Relaxed crystal structures

MnCr4S8 (F-43m), relaxed in r2SCAN:
{"group": "F-43m", "cell": {"a": 9.886}, "sites": [["Mn", "4a", 0, 0, 0], ["Cr", "16e", 0.3821, 0.3821, 0.3821], ["S", "16e", 0.1352, 0.1352, 0.1352], ["S", "16e", 0.6194, 0.6194, 0.6194]]}
